Relaxed point defects in Bi2KNaTi4O12 (R3)

Each is one defect in a periodic cell, named by the atoms that it adds and removes. Nearby atoms may have rearranged, and its site needn't be the most stable one. Unless it was free, the lattice is the bulk crystal's, which may come from another functional.

O in place of one Ti atom (Bi6K3Na3O37Ti11, charge -3, atomic moments summing to 0.9 μB), loosely relaxed in r2SCAN:
60
Lattice="-8.2614 -4.7697 0 -8.2614 4.7697 0 -2.7538 -1.5899 -9.1743" pbc="T T T"
Ti -13.783 -1.769 -8.994
Ti -8.268 -1.419 -8.941
Ti -10.953 3.188 -8.901
O -15.233 -0.803 -8.242
O -4.213 -0.835 -8.057
O -9.604 -5.337 -8.049
O -8.183 -3.17 -8.003
O -12.414 -0.618 -8.022
O -6.92 -0.61 -7.989
K -5.525 -3.162 -7.873
K -11.008 -3.128 -7.894
O -9.704 -0.833 -7.861
K -8.242 1.628 -7.884
O -10.864 1.666 -7.916
O -13.61 -3.087 -7.831
Ti -11.094 0.017 -6.883
Ti -5.44 -0.054 -6.73
Ti -8.274 -4.729 -6.633
O -16.688 -1.579 -5.693
O -11.375 -1.556 -5.667
O -5.852 -1.583 -5.732
O -14.983 0.537 -5.723
O -12.17 -4.337 -5.629
O -9.446 -3.702 -5.637
O -9.465 0.548 -5.608
O -6.636 1.043 -5.629
O -12.21 1.094 -5.595
Bi -13.852 -1.59 -5.157
Bi -8.208 -1.591 -5.225
Bi -2.791 -1.519 -4.807
Ti -8.221 1.508 -4.616
Ti -11.048 -3.037 -4.511
Ti -13.734 1.575 -4.458
Na -10.993 -0.035 -3.626
O -12.594 -2.616 -3.493
O -7.134 -2.615 -3.542
O -9.759 -2.012 -3.529
O -4.431 -1.98 -3.533
O -13.492 -0.048 -3.483
O -7.887 -0.048 -3.497
O -2.373 0.152 -3.402
O -9.63 2.065 -3.39
O -6.97 2.686 -3.426
Na -16.384 0.05 -3.092
Na -5.559 0.011 -3.006
Ti -8.282 -1.554 -2.08
Ti -13.738 -1.576 -1.995
O -11.716 1.187 -1.84
Bi -8.686 1.804 -1.438
Bi -2.631 0.747 -1.27
O -9.524 -0.403 -1.189
O -8.46 -3.113 -1.146
O -12.179 -1.138 -1.071
O -6.831 -0.961 -1.096
O -14.922 -0.497 -1.058
O -5.794 1.623 -1.082
O -9.376 3.944 -1.076
O -4.216 -0.643 -1.01
O -10.926 1.856 -0.988
Bi -5.555 -2.925 -0.628

O in place of one Ti atom (Bi6K3Na3O37Ti11, charge -5, atomic moments summing to 0.9 μB), loosely relaxed in r2SCAN:
60
Lattice="-8.2614 -4.7697 0 -8.2614 4.7697 0 -2.7538 -1.5899 -9.1743" pbc="T T T"
Ti -13.75 -1.566 -9.164
Ti -8.276 -1.511 -9.155
Ti -2.8 -1.598 -9.079
O -13.659 -3.239 -8.074
K -11.086 -3.149 -8.081
K -5.429 -3.13 -8.095
O -9.77 -0.897 -8.108
O -4.231 -0.862 -8.121
O -12.384 -0.66 -8.068
O -6.904 -0.633 -8.145
O -10.885 1.518 -8.124
K -8.278 1.531 -8.111
O -9.759 -5.45 -8.033
O -8.075 -3.094 -8.03
O -15.159 -0.952 -8.017
Ti -11.027 -0.066 -6.57
Ti -5.53 0.047 -6.609
O -10.075 -3.407 -5.852
O -14.435 0.863 -5.88
O -8.531 2.494 -5.88
Bi -7.965 -2.708 -5.666
Bi -14.822 -1.308 -5.664
O -12.325 -4.179 -5.608
O -5.727 -1.531 -5.646
Bi -1.95 -0.9 -5.581
O -9.443 0.015 -5.558
O -11.852 1.271 -5.57
O -11.707 -1.403 -5.519
O -6.714 0.898 -5.549
O -16.526 -0.025 -5.055
Ti -8.478 1.21 -4.48
Ti -13.356 1.597 -4.485
Ti -11.221 -2.861 -4.368
O -7.125 -2.65 -3.544
O -13.401 0.016 -3.469
O -2.396 0 -3.467
O -9.84 2.079 -3.528
O -7.038 2.743 -3.455
O -9.848 -2.074 -3.419
O -4.292 -2.004 -3.313
Na -5.535 0.017 -3.326
O -12.627 -2.713 -3.217
O -7.887 0.01 -3.186
Na -11.024 0.011 -3.05
Na -8.256 -4.753 -2.868
Ti -8.175 -1.64 -2.28
Ti -13.884 -1.534 -2.333
Ti -2.774 -1.486 -2.302
O -8.57 -3.202 -1.168
O -3.928 -0.462 -1.171
O -9.452 3.687 -1.185
O -6.698 -1.158 -1.107
O -12.222 -1.057 -1.132
O -9.494 -0.588 -1.118
O -14.978 -0.501 -1.129
O -11.249 1.583 -1.125
O -5.912 1.585 -1.149
Bi -11.038 -3.058 -0.692
Bi -8.305 1.59 -0.67
Bi -5.5 -3.172 -0.308

O in place of one Bi atom (Bi5K3Na3O37Ti12, charge +1), loosely relaxed in r2SCAN:
60
Lattice="-8.2614 -4.7697 0 -8.2614 4.7697 0 -2.7538 -1.5899 -9.1743" pbc="T T T"
Ti -3.031 -1.705 -9.145
Ti -8.256 -1.765 -8.992
Ti -13.866 -1.513 -9.006
O -17.771 -0.739 -8.423
O -13.649 -3.256 -8.117
O -9.732 -0.867 -8.092
O -12.359 -0.685 -8.111
O -6.889 -0.662 -8.105
O -10.908 1.554 -8.134
O -4.24 -0.9 -8.05
K -11.003 -3.24 -7.885
O -8.153 -3.169 -7.882
K -8.275 1.575 -7.898
O -15.086 -0.927 -7.787
K -13.789 1.564 -7.849
Ti -16.392 0.049 -6.659
Ti -11.004 0.009 -6.633
Ti -5.536 0.012 -6.6
O -12.261 -4.252 -5.685
O -9.505 -3.725 -5.672
O -16.958 -1.533 -5.748
O -11.351 -1.546 -5.67
O -9.472 0.518 -5.694
O -12.201 1.121 -5.691
O -6.719 1.133 -5.676
O -5.872 -1.545 -5.636
O -15.014 0.528 -5.568
Bi -13.745 -1.555 -5.271
Bi -2.755 -1.59 -5.176
Bi -8.264 -1.541 -5.189
Ti -10.931 -3.209 -4.455
Ti -8.257 1.626 -4.402
Ti -5.517 -3.162 -4.321
O -12.626 -2.63 -3.519
O -7.092 -2.582 -3.464
O -9.742 -2.089 -3.512
O -4.232 -2.053 -3.486
O -13.398 -0.037 -3.538
O -7.964 -0.002 -3.522
O -2.475 -0.043 -3.516
O -9.878 2.151 -3.542
O -7.019 2.782 -3.511
Na -8.33 -4.718 -3.212
Na -10.968 -0.003 -3.091
Na -5.516 -0.027 -3.07
Ti -13.64 -1.672 -2.227
Ti -11.135 3.095 -2.063
Ti -8.247 -1.632 -2.044
O -12.224 -1.063 -1.15
O -5.78 1.683 -1.166
O -9.49 3.721 -1.234
O -8.656 -3.19 -1.134
O -6.841 -0.855 -1.106
O -9.511 -0.57 -1.15
O -4.009 -0.55 -1.115
O -14.984 -0.304 -1.148
O -11.24 1.57 -1.102
Bi -8.21 1.346 -0.654
Bi -11.125 -3.102 -0.616
O -14.26 0.647 -0.392

O in place of one Bi atom (Bi5K3Na3O37Ti12, charge +3), loosely relaxed in r2SCAN:
60
Lattice="-8.2614 -4.7697 0 -8.2614 4.7697 0 -2.7538 -1.5899 -9.1743" pbc="T T T"
O -16.492 -0.714 -9.092
Ti -8.311 -1.7 -8.981
O -9.373 -5.365 -8.304
O -15.417 -0.724 -8.199
O -13.608 -3.185 -8.131
O -9.794 -0.855 -8.146
O -4.224 -0.874 -8.126
O -12.484 -0.647 -8.059
O -6.899 -0.587 -8.111
O -10.897 1.595 -8.107
K -10.973 -3.236 -7.887
K -5.519 -3.16 -7.871
K -8.261 1.605 -7.873
O -8.132 -2.995 -7.748
Ti -11.066 -0.026 -6.629
Ti -5.534 0.035 -6.588
Ti -8.207 -4.638 -6.501
O -12.251 -4.263 -5.696
O -11.365 -1.586 -5.705
O -16.879 -1.53 -5.692
O -9.439 0.391 -5.704
O -6.717 1.13 -5.691
O -9.427 -3.622 -5.583
O -5.974 -1.526 -5.636
O -14.94 0.495 -5.63
O -12.208 1.068 -5.636
Bi -13.716 -1.627 -5.229
Bi -2.77 -1.579 -5.219
Bi -8.288 -1.545 -5.186
Ti -11.035 -3.165 -4.371
Ti -8.253 1.644 -4.431
Ti -13.752 1.544 -4.306
O -9.762 -1.998 -3.559
O -2.448 -0.046 -3.56
O -9.865 2.155 -3.554
O -12.644 -2.642 -3.545
O -7.148 -2.639 -3.49
O -4.244 -2.043 -3.5
O -13.446 -0.06 -3.462
O -7.927 -0.054 -3.511
O -6.998 2.673 -3.518
Na -8.296 -4.776 -3.192
Na -11.003 -0.009 -3.193
Na -5.479 0.01 -3.095
Ti -13.808 -1.627 -2.113
Ti -8.153 -1.58 -2.118
Ti -11.067 3.101 -2.132
O -8.96 -3.139 -1.237
O -12.058 -1.379 -1.224
O -15.135 -0.685 -1.213
O -9.417 -0.454 -1.173
O -3.797 -0.262 -1.157
O -11.268 1.571 -1.194
O -5.851 1.573 -1.189
O -9.495 3.702 -1.202
O -6.718 -1.057 -1.114
Bi -8.087 1.596 -0.717
Bi -11.042 -3.17 -0.48
Ti -8.357 4.622 -0.079
Ti -10.806 0.046 -0.042

O in place of one Bi atom (Bi5K3Na3O37Ti12, charge -1), loosely relaxed in r2SCAN:
60
Lattice="-8.2614 -4.7697 0 -8.2614 4.7697 0 -2.7538 -1.5899 -9.1743" pbc="T T T"
Ti -2.963 -1.705 -9.125
Ti -8.247 -1.764 -8.984
Ti -13.883 -1.521 -8.997
O -17.782 -0.765 -8.345
O -13.632 -3.259 -8.123
O -9.732 -0.88 -8.093
O -4.229 -0.908 -8.059
O -12.37 -0.707 -8.117
O -6.89 -0.661 -8.106
O -10.927 1.529 -8.124
K -10.989 -3.256 -7.897
O -8.142 -3.165 -7.882
K -13.792 1.558 -7.85
K -8.287 1.595 -7.92
O -15.079 -0.934 -7.773
Ti -16.424 0.016 -6.674
Ti -11.021 0.02 -6.633
Ti -5.536 0.023 -6.61
O -12.285 -4.216 -5.689
O -9.53 -3.77 -5.682
O -16.915 -1.558 -5.709
O -11.344 -1.561 -5.684
O -9.492 0.524 -5.704
O -12.234 1.078 -5.686
O -6.724 1.127 -5.694
O -5.854 -1.547 -5.642
O -15.035 0.538 -5.578
Bi -13.753 -1.545 -5.263
Bi -2.741 -1.566 -5.197
Bi -8.266 -1.542 -5.203
Ti -10.961 -3.2 -4.466
Ti -8.262 1.643 -4.422
Ti -5.515 -3.164 -4.347
O -7.961 -0.01 -3.555
O -12.616 -2.605 -3.515
O -7.096 -2.579 -3.484
O -9.741 -2.092 -3.533
O -4.223 -2.074 -3.491
O -13.42 -0.038 -3.537
O -2.493 -0.04 -3.512
O -9.872 2.152 -3.538
O -7.011 2.76 -3.503
Na -8.298 -4.716 -3.158
Na -10.97 -0.001 -3.072
Na -5.51 -0.017 -3.056
Ti -13.65 -1.646 -2.168
Ti -11.125 3.105 -2.05
Ti -8.242 -1.64 -2.039
O -12.221 -1.034 -1.159
O -9.516 -0.565 -1.178
O -5.748 1.668 -1.166
O -9.489 3.76 -1.224
O -8.64 -3.171 -1.136
O -6.846 -0.818 -1.125
O -4.016 -0.574 -1.115
O -14.984 -0.376 -1.137
O -11.198 1.579 -1.096
Bi -11.088 -3.103 -0.603
Bi -8.227 1.329 -0.634
O -14.318 0.764 -0.443

O in place of one Bi atom (Bi5K3Na3O37Ti12, charge -3), loosely relaxed in r2SCAN:
60
Lattice="-8.2614 -4.7697 0 -8.2614 4.7697 0 -2.7538 -1.5899 -9.1743" pbc="T T T"
Ti -13.756 -1.582 -9.101
Ti -8.204 -1.56 -9.093
Ti -19.202 -1.568 -9.025
O -13.606 -3.209 -8.163
O -8.109 -3.216 -8.171
O -9.688 -0.855 -8.166
O -4.225 -0.859 -8.162
O -12.359 -0.647 -8.208
O -9.617 -5.441 -8.094
O -15.21 -0.884 -8.112
O -6.871 -0.644 -8.129
O -10.851 1.541 -8.14
K -10.963 -3.17 -7.912
K -13.745 1.603 -7.924
K -8.231 1.586 -7.867
Ti -16.533 -0.069 -6.607
Ti -11.023 0.043 -6.627
Ti -5.423 0.004 -6.603
O -11.238 -1.57 -5.771
O -12.382 0.868 -5.802
O -12.236 -4.13 -5.719
O -9.444 -3.724 -5.671
O -16.674 -1.6 -5.677
O -5.782 -1.586 -5.683
O -15.014 0.553 -5.724
O -6.657 1.035 -5.716
O -9.519 0.591 -5.642
Bi -13.714 -1.595 -5.229
Bi -8.316 -1.612 -5.229
Ti -5.48 -3.159 -4.542
Ti -10.978 -3.291 -4.444
Ti -8.331 1.625 -4.441
O -12.026 2.446 -3.721
O -7.292 -2.715 -3.639
O -12.551 -2.581 -3.566
O -9.788 -1.992 -3.579
O -7.892 -0.079 -3.581
O -6.882 2.659 -3.55
O -13.471 -0.045 -3.548
O -2.399 0.107 -3.291
Na -16.465 -0.048 -3.171
Na -10.999 0.085 -3.162
Na -5.57 0.191 -3.193
O -9.559 2.138 -3.232
O -5.037 -2.049 -3.036
Ti -8.238 -1.599 -2.172
Ti -10.871 3.248 -2.204
Ti -13.749 -1.555 -2.141
O -8.537 -3.18 -1.184
O -12.22 -0.987 -1.212
O -6.724 -1.035 -1.222
O -14.993 -0.559 -1.18
O -9.474 -0.508 -1.237
O -11.357 1.641 -1.163
O -5.711 1.599 -1.207
O -3.903 -0.514 -1.149
O -9.434 3.713 -1.128
Bi -10.976 -3.215 -0.664
Bi -5.376 -3.098 -0.702
Bi -8.242 1.611 -0.669

O in place of one Bi atom (Bi5K3Na3O37Ti12, charge -5), loosely relaxed in r2SCAN:
60
Lattice="-8.2614 -4.7697 0 -8.2614 4.7697 0 -2.7538 -1.5899 -9.1743" pbc="T T T"
Ti -8.29 -1.632 -9.061
Ti -13.779 -1.506 -9.09
Ti -10.631 -6.113 -8.996
O -17.16 -0.629 -8.976
O -13.62 -3.228 -8.16
O -4.271 -0.845 -8.158
O -6.866 -0.661 -8.15
O -12.323 -0.627 -8.175
O -9.691 -0.773 -8.115
O -10.835 1.618 -8.149
K -8.184 1.557 -7.954
K -5.502 -3.17 -7.91
K -11.038 -3.067 -7.924
O -8.204 -3.061 -7.86
O -14.966 -0.911 -7.769
O -10.287 -5.498 -7.2
Ti -8.482 -4.867 -7.181
Ti -10.996 -0.015 -6.661
Ti -5.469 -0.039 -6.665
O -16.545 -1.547 -5.761
O -6.71 1.036 -5.76
O -12.235 -4.256 -5.671
O -11.195 -1.569 -5.73
O -5.72 -1.568 -5.701
O -9.517 0.662 -5.739
O -12.246 1.021 -5.694
O -9.464 -3.765 -5.639
O -15.046 0.727 -5.638
Bi -14.325 -1.44 -5.515
Bi -8.204 -2.049 -5.341
Bi -2.734 -1.541 -5.214
Ti -11.064 -3.144 -4.42
Ti -13.72 1.523 -4.379
Ti -8.293 1.455 -4.435
O -9.702 -2.139 -3.55
O -6.962 2.607 -3.587
O -7.088 -2.61 -3.496
O -4.254 -2.099 -3.483
O -13.501 -0.053 -3.48
O -2.471 -0.065 -3.502
O -7.957 -0.048 -3.478
O -9.78 2.131 -3.492
O -12.493 -2.607 -3.423
Na -11.017 -0.075 -3.094
Na -5.5 0.014 -3.099
Na -8.33 -4.797 -3.047
Ti -13.712 -1.603 -2.151
Ti -2.84 -1.634 -2.064
Ti -8.212 -1.549 -2.092
O -15.248 -0.901 -1.259
O -9.588 -0.696 -1.21
O -11.219 1.527 -1.16
O -5.723 1.558 -1.209
O -9.609 3.723 -1.164
O -8.512 -3.198 -1.127
O -12.323 -0.984 -1.124
O -6.809 -0.914 -1.129
O -4.036 -0.587 -1.132
Bi -8.169 1.923 -0.717
Bi -10.917 -3.195 -0.615

O in place of one Bi atom (Bi5K3Na3O37Ti12, charge +2, atomic moments summing to 0.9 μB), loosely relaxed in r2SCAN:
60
Lattice="-8.2614 -4.7697 0 -8.2614 4.7697 0 -2.7538 -1.5899 -9.1743" pbc="T T T"
O -16.48 -0.731 -9.073
Ti -8.29 -1.729 -8.986
O -9.36 -5.371 -8.327
O -15.419 -0.779 -8.195
O -13.612 -3.181 -8.141
O -9.761 -0.863 -8.119
O -4.213 -0.883 -8.124
O -12.473 -0.647 -8.076
O -6.887 -0.606 -8.096
O -10.883 1.596 -8.12
K -10.981 -3.226 -7.884
K -5.512 -3.168 -7.866
K -8.256 1.566 -7.859
O -8.128 -3.063 -7.823
Ti -11.055 0.026 -6.602
Ti -5.512 -0.015 -6.552
Ti -8.233 -4.616 -6.479
O -12.241 -4.233 -5.701
O -11.358 -1.55 -5.689
O -16.871 -1.528 -5.712
O -9.499 0.52 -5.679
O -6.733 1.075 -5.675
O -9.506 -3.687 -5.619
O -5.829 -1.56 -5.622
O -14.965 0.535 -5.625
O -12.225 1.092 -5.634
Bi -13.717 -1.631 -5.234
Bi -8.307 -1.498 -5.221
Bi -2.774 -1.547 -5.202
Ti -11.013 -3.165 -4.359
Ti -8.272 1.636 -4.429
Ti -13.76 1.581 -4.324
O -12.663 -2.648 -3.56
O -9.768 -2.018 -3.553
O -7.119 -2.624 -3.463
O -4.239 -2.04 -3.467
O -13.439 -0.067 -3.496
O -7.956 -0.031 -3.494
O -2.456 -0.035 -3.523
O -9.864 2.184 -3.526
O -6.999 2.686 -3.53
Na -8.3 -4.773 -3.202
Na -11.004 -0.011 -3.208
Na -5.491 0.018 -3.099
Ti -8.147 -1.591 -2.154
Ti -13.811 -1.624 -2.138
Ti -11.085 3.093 -2.128
O -8.948 -3.146 -1.228
O -12.058 -1.388 -1.235
O -15.126 -0.664 -1.225
O -9.423 -0.467 -1.18
O -11.3 1.565 -1.183
O -5.848 1.585 -1.189
O -9.502 3.69 -1.2
O -6.737 -1.033 -1.124
O -3.805 -0.266 -1.146
Bi -8.072 1.573 -0.697
Bi -11.041 -3.176 -0.469
Ti -10.787 0.035 -0.059
Ti -8.37 4.609 -0.109

O in place of one Bi atom (Bi5K3Na3O37Ti12, charge -2, atomic moments summing to 0.8 μB), loosely relaxed in r2SCAN:
60
Lattice="-8.2614 -4.7697 0 -8.2614 4.7697 0 -2.7538 -1.5899 -9.1743" pbc="T T T"
Ti -13.72 -1.59 -9.121
Ti -8.181 -1.565 -9.092
Ti -19.205 -1.571 -9.004
O -13.602 -3.199 -8.163
O -8.112 -3.216 -8.176
O -15.221 -0.881 -8.161
O -9.68 -0.859 -8.159
O -12.353 -0.635 -8.206
O -9.596 -5.411 -8.102
O -4.21 -0.857 -8.149
O -6.848 -0.653 -8.121
O -10.829 1.548 -8.134
K -10.969 -3.162 -7.904
K -13.747 1.599 -7.938
K -8.212 1.576 -7.863
Ti -16.595 -0.089 -6.623
Ti -11.039 0.049 -6.621
Ti -5.417 -0.026 -6.594
O -11.245 -1.562 -5.766
O -15.026 0.533 -5.768
O -12.389 0.897 -5.809
O -12.236 -4.14 -5.705
O -9.452 -3.725 -5.673
O -16.705 -1.6 -5.679
O -5.778 -1.598 -5.668
O -6.64 1.037 -5.71
O -9.526 0.591 -5.631
Bi -13.714 -1.693 -5.234
Bi -8.375 -1.582 -5.224
Ti -13.862 1.503 -4.647
Ti -10.974 -3.309 -4.433
Ti -8.353 1.629 -4.425
O -7.301 -2.716 -3.655
O -12.077 2.528 -3.705
O -12.563 -2.593 -3.561
O -9.803 -2.006 -3.572
O -7.92 -0.071 -3.58
O -13.482 -0.023 -3.553
O -6.897 2.657 -3.542
O -2.387 0.083 -3.297
Na -16.463 -0.052 -3.156
Na -10.988 0.036 -3.163
Na -5.619 0.231 -3.152
O -9.603 2.15 -3.242
O -5.005 -2.048 -3.123
Ti -8.217 -1.604 -2.174
Ti -13.739 -1.54 -2.132
Ti -10.799 3.276 -2.131
O -8.533 -3.161 -1.168
O -12.192 -0.987 -1.234
O -6.717 -1.003 -1.243
O -14.956 -0.526 -1.162
O -9.458 -0.504 -1.226
O -3.894 -0.511 -1.158
O -5.701 1.621 -1.185
O -11.339 1.652 -1.2
O -9.385 3.745 -1.108
Bi -10.958 -3.183 -0.664
Bi -13.642 1.633 -0.656
Bi -8.187 1.57 -0.655

O in place of one Bi atom (Bi5K3Na3O37Ti12, charge -4, atomic moments summing to 0.9 μB), loosely relaxed in r2SCAN:
60
Lattice="-8.2614 -4.7697 0 -8.2614 4.7697 0 -2.7538 -1.5899 -9.1743" pbc="T T T"
Ti -8.256 -1.67 -9.062
Ti -13.794 -1.496 -9.074
Ti -10.806 -6.203 -9.041
O -17.284 -0.68 -8.802
O -4.27 -0.854 -8.197
O -12.308 -0.648 -8.175
O -6.867 -0.639 -8.161
O -10.865 1.594 -8.154
O -13.621 -3.225 -8.145
O -9.686 -0.77 -8.139
K -11.009 -3.099 -7.939
O -8.163 -3.062 -7.864
K -13.751 1.592 -7.916
K -8.206 1.593 -7.944
O -14.966 -0.878 -7.79
O -10.236 -5.481 -7.254
Ti -8.399 -4.814 -6.989
Ti -10.997 -0.021 -6.664
Ti -5.48 -0.033 -6.675
O -12.228 -4.244 -5.701
O -16.502 -1.554 -5.742
O -11.174 -1.584 -5.746
O -5.728 -1.579 -5.727
O -9.497 0.633 -5.74
O -15.002 0.652 -5.657
O -12.22 1.021 -5.69
O -6.713 1.01 -5.744
O -9.383 -3.749 -5.62
Bi -14.24 -1.475 -5.474
Bi -8.281 -1.905 -5.29
Bi -2.793 -1.574 -5.181
Ti -11.084 -3.152 -4.425
Ti -13.768 1.519 -4.411
Ti -8.286 1.475 -4.45
O -9.72 -2.106 -3.56
O -6.941 2.601 -3.586
O -7.093 -2.582 -3.535
O -4.237 -2.098 -3.519
O -13.515 -0.055 -3.498
O -2.479 -0.057 -3.514
O -7.976 -0.042 -3.489
O -9.793 2.171 -3.53
O -12.496 -2.598 -3.448
Na -8.329 -4.797 -3.108
Na -11.036 -0.051 -3.08
Na -5.504 -0.003 -3.086
Ti -13.749 -1.586 -2.138
Ti -8.221 -1.564 -2.079
Ti -11.054 3.154 -2.049
O -15.244 -0.872 -1.261
O -8.513 -3.218 -1.175
O -9.583 -0.703 -1.196
O -11.184 1.538 -1.17
O -5.725 1.563 -1.218
O -9.576 3.759 -1.152
O -12.324 -0.982 -1.119
O -6.811 -0.912 -1.133
O -4.026 -0.584 -1.141
Bi -8.139 1.806 -0.68
Bi -10.975 -3.138 -0.63

K in place of one O atom (Bi6K4Na3O35Ti12, charge +1), loosely relaxed in r2SCAN:
60
Lattice="-8.2614 -4.7697 0 -8.2614 4.7697 0 -2.7538 -1.5899 -9.1743" pbc="T T T"
Ti -11.053 -6.266 -8.969
Ti -13.747 -1.56 -8.987
Ti -8.321 -1.477 -9.016
O -6.894 -0.628 -8.188
O -9.639 -5.434 -8.117
O -4.244 -0.772 -8.112
O -12.402 -0.682 -8.148
O -9.741 -0.744 -8.099
O -11.024 1.555 -8.052
O -13.723 -3.221 -8.037
O -8.195 -3.152 -7.958
O -15.216 -0.777 -8.034
K -11.039 -3.124 -7.901
K -5.514 -3.118 -7.885
K -8.315 1.659 -7.86
Ti -11.077 0.088 -6.676
Ti -5.626 0.06 -6.658
Ti -8.364 -4.782 -6.618
O -5.878 -1.619 -5.758
O -12.397 -4.182 -5.677
O -9.624 -3.809 -5.701
O -16.855 -1.592 -5.661
O -11.367 -1.584 -5.747
O -12.431 0.883 -5.72
O -6.906 0.897 -5.695
O -15.126 0.495 -5.58
O -9.623 0.521 -5.631
Bi -8.303 -1.525 -5.187
Bi -13.943 -1.429 -5.218
Bi -2.848 -1.244 -5.113
Ti -5.478 -3.07 -4.591
Ti -11.152 -2.987 -4.577
Ti -8.395 1.583 -4.423
O -7.066 -2.455 -3.564
O -6.987 2.56 -3.571
O -9.777 -2.231 -3.54
O -4.28 -2.154 -3.503
O -13.503 -0.139 -3.497
O -8.136 -0.078 -3.452
K -8.677 -4.841 -3.411
O -12.569 -2.676 -3.442
O -9.825 2.169 -3.401
Na -5.655 -0.064 -3.129
Na -11.061 -0.026 -3.134
Na -15.018 0.692 -2.284
Ti -13.711 -1.751 -2.119
Ti -8.3 -1.557 -2.072
Ti -11.088 3.016 -2.062
O -5.748 1.388 -1.259
O -8.457 -3.283 -1.19
O -11.301 1.4 -1.204
O -12.368 -1.128 -1.072
O -15.193 -1.01 -1.07
O -6.873 -1.034 -1.065
O -9.711 -0.862 -1.114
O -4.176 -0.892 -1.086
O -9.67 3.74 -1.12
Bi -8.19 1.87 -0.702
Bi -10.964 -3.006 -0.645
Bi -5.295 -2.855 -0.457

K in place of one O atom (Bi6K4Na3O35Ti12, charge +3), loosely relaxed in r2SCAN:
60
Lattice="-8.2614 -4.7697 0 -8.2614 4.7697 0 -2.7538 -1.5899 -9.1743" pbc="T T T"
Ti -2.79 -1.605 -9.054
Ti -13.786 -1.658 -8.967
Ti -8.293 -1.627 -9.012
O -12.429 -0.627 -8.184
O -15.259 -0.878 -8.06
O -9.759 -0.85 -8.078
O -6.908 -0.692 -8.079
O -10.914 1.531 -8.066
O -9.705 -5.474 -8.031
O -13.653 -3.271 -7.996
O -8.208 -3.254 -8.045
O -4.196 -0.891 -8.049
K -11.039 -3.193 -7.924
K -5.573 -3.182 -7.853
K -8.257 1.581 -7.821
Ti -10.98 0.093 -6.756
Ti -8.352 -4.7 -6.576
Ti -5.52 0.064 -6.53
O -11.527 -1.491 -5.823
O -9.627 -3.709 -5.686
O -5.806 -1.555 -5.695
O -9.587 0.597 -5.67
O -12.259 1.155 -5.736
O -16.783 -1.546 -5.643
O -15.118 0.611 -5.572
O -6.748 1.036 -5.573
O -12.213 -4.338 -5.521
Bi -11.125 3.023 -5.516
Bi -8.226 -1.497 -5.165
Bi -14.039 -1.422 -5.184
Ti -11.199 -2.825 -4.707
Ti -5.432 -3.052 -4.431
Ti -8.34 1.655 -4.359
O -9.819 -2.106 -3.605
O -4.149 -1.898 -3.598
O -9.936 2.294 -3.551
O -12.634 -2.552 -3.547
O -7.032 -2.423 -3.512
O -8.106 0.012 -3.455
O -13.428 0.075 -3.521
O -7.063 2.779 -3.44
K -9.446 -4.699 -3.344
Na -11.031 -0.115 -3.05
Na -5.571 -0.013 -3.12
Na -15.447 0.29 -2.806
Ti -13.693 -1.728 -2.014
Ti -8.268 -1.57 -2.045
Ti -11.154 2.907 -1.99
O -8.457 -3.293 -1.225
O -11.422 1.361 -1.196
O -5.717 1.471 -1.167
O -12.191 -1.193 -1.087
O -6.814 -1.008 -1.098
O -4.037 -0.677 -1.146
O -9.532 -0.611 -1.109
O -9.591 3.573 -1.107
O -14.914 -0.686 -0.998
Bi -8.302 1.553 -0.664
Bi -11.081 -3.213 -0.514
Bi -13.829 1.524 -0.489

K in place of one O atom (Bi6K4Na3O35Ti12, charge +2, atomic moments summing to 0.7 μB), loosely relaxed in r2SCAN:
60
Lattice="-8.2614 -4.7697 0 -8.2614 4.7697 0 -2.7538 -1.5899 -9.1743" pbc="T T T"
Ti -11.041 -6.269 -8.988
Ti -13.757 -1.57 -8.958
Ti -8.302 -1.501 -8.994
O -6.888 -0.646 -8.159
O -9.658 -5.443 -8.088
O -15.224 -0.761 -8.054
O -4.221 -0.78 -8.086
O -12.408 -0.656 -8.15
O -9.732 -0.738 -8.099
O -13.73 -3.22 -7.992
O -8.229 -3.173 -7.954
O -11.008 1.561 -8.049
K -11.044 -3.116 -7.896
K -5.529 -3.123 -7.874
K -8.289 1.651 -7.85
Ti -11.053 0.115 -6.698
Ti -8.349 -4.744 -6.608
Ti -5.61 0.048 -6.624
O -5.843 -1.617 -5.751
O -11.42 -1.54 -5.761
O -9.656 -3.824 -5.69
O -16.816 -1.594 -5.683
O -12.287 1.084 -5.698
O -12.355 -4.251 -5.626
O -15.112 0.538 -5.572
O -9.588 0.521 -5.645
O -6.876 0.894 -5.621
Bi -2.854 -1.428 -5.321
Bi -8.28 -1.489 -5.166
Bi -13.985 -1.435 -5.188
Ti -11.17 -2.942 -4.644
Ti -5.457 -3.059 -4.531
Ti -8.384 1.604 -4.418
O -9.79 -2.227 -3.571
O -4.234 -1.993 -3.564
O -12.598 -2.636 -3.494
O -7.023 -2.411 -3.526
O -13.451 -0.055 -3.541
O -9.894 2.244 -3.503
O -7.026 2.641 -3.53
K -8.851 -4.82 -3.416
O -8.186 -0.044 -3.412
Na -5.635 -0.058 -3.163
Na -11.03 -0.091 -3.145
Na -15.106 0.579 -2.394
Ti -13.702 -1.785 -2.084
Ti -8.292 -1.557 -2.055
Ti -11.119 2.929 -2.04
O -5.702 1.361 -1.265
O -8.437 -3.312 -1.203
O -11.301 1.33 -1.249
O -12.354 -1.153 -1.057
O -4.198 -0.968 -1.061
O -9.719 -0.916 -1.074
O -9.685 3.678 -1.128
O -15.166 -1.021 -1.036
O -6.892 -1.028 -1.039
Bi -8.185 1.86 -0.69
Bi -10.952 -2.997 -0.615
Bi -5.379 -2.896 -0.469
